Relaxed structures: P4/mmm FePt(101) on R-3c GaF3(01-12)

2 cells of FePt(101) on 1 of GaF3(01-12), with [10-1] along [2-1-10]; the film is strained by +4.9% and −4.6% in the plane and −0.2% along its normal. The learned potential PET-MAD placed the film on the substrate, for up to three pairs of terminations. DFT then relaxed up to 6 Å on each side of the interface, with the rest of the substrate held and the rest of the film rigid, and the same atoms of each slab alone.

The interface (36 F, 12 Fe, 12 Ga and 12 Pt atoms), relaxed in r2SCAN+rVV10:
72
Lattice="4.8291 0 0 0 5.2051 0 0 0 48" pbc="T T F"
F 1.796 4.509 7.205
F 3.488 2.786 8.423
F 4.035 0.238 8.481
Ga 2.459 4.38 8.814
Ga 4.826 1.753 9.152
F 1.561 0.807 9.419
F 0.973 3.287 9.429
F 3.027 4.224 10.678
F 4.108 1.61 10.837
F 1.517 2.462 12.044
F 0.891 5.069 12.038
Ga 2.425 4.059 12.484
Ga 0.007 1.45 12.561
F 3.293 0.453 13.001
F 3.95 3.056 13.001
F 0.657 1.268 14.286
F 1.757 3.871 14.286
F 3.293 2.083 15.571
F 3.95 4.686 15.571
Ga 0 1.087 16.052
Ga 2.415 3.69 16.052
F 1.536 0.091 16.533
F 0.879 2.693 16.533
F 4.172 0.906 17.818
F 3.072 3.508 17.818
F 1.536 1.721 19.103
F 0.879 4.324 19.103
Ga 0 0.725 19.583
Ga 2.415 3.327 19.583
F 3.95 2.331 20.064
F 3.293 4.934 20.064
F 0.657 0.543 21.349
F 1.757 3.146 21.349
F 3.293 1.359 22.634
F 3.95 3.961 22.634
Ga 0.006 0.365 23.061
Ga 2.425 2.958 23.172
F 0.877 1.954 23.591
F 1.512 4.561 23.606
F 4.117 0.194 24.784
F 2.974 2.788 24.97
F 1.609 0.995 26.189
F 0.898 3.584 26.212
Ga 0.035 0.011 26.435
Ga 2.408 2.599 26.925
F 4.093 1.623 27.079
F 3.329 4.305 27.058
F 0.59 5.06 28.274
Fe 0.083 1.32 29.648
Pt 2.456 2.503 29.581
Fe 0.099 3.689 29.705
Pt 2.625 5.107 29.838
Fe 1.854 1.214 31.92
Pt 4.203 2.494 31.866
Fe 1.856 3.778 31.923
Pt 4.333 5.101 31.868
Fe 3.421 1.191 34.062
Pt 0.987 2.496 34.068
Fe 3.421 3.802 34.058
Pt 1.009 5.099 34.078
Fe 0.166 1.195 36.244
Pt 2.58 2.496 36.244
Fe 0.166 3.797 36.244
Pt 2.58 5.099 36.244
Fe 1.86 1.195 38.437
Pt 4.275 2.496 38.437
Fe 1.86 3.797 38.437
Pt 4.275 5.099 38.437
Fe 3.555 1.195 40.631
Pt 1.14 2.496 40.631
Fe 3.555 3.797 40.631
Pt 1.14 5.099 40.631

The strained slab of P4/mmm FePt(101) alone (12 Fe and 12 Pt atoms), relaxed in r2SCAN+rVV10:
24
Lattice="4.8291 0 0 0 5.2051 0 0 0 24" pbc="T T F"
Fe 0.714 1.19 6.553
Pt 3.083 2.492 6.598
Fe 0.714 3.793 6.553
Pt 3.083 5.094 6.598
Pt 0.064 2.492 8.728
Pt 0.064 5.094 8.728
Fe 2.474 1.19 8.77
Fe 2.474 3.793 8.77
Fe 4.03 1.19 10.907
Pt 1.613 2.492 10.934
Fe 4.03 3.793 10.907
Pt 1.613 5.094 10.934
Fe 0.778 1.19 13.097
Pt 3.193 2.492 13.097
Fe 0.778 3.793 13.097
Pt 3.193 5.094 13.097
Fe 2.473 1.19 15.29
Pt 0.058 2.492 15.29
Fe 2.473 3.793 15.29
Pt 0.058 5.094 15.29
Fe 4.167 1.19 17.483
Pt 1.753 2.492 17.483
Fe 4.167 3.793 17.483
Pt 1.753 5.094 17.483
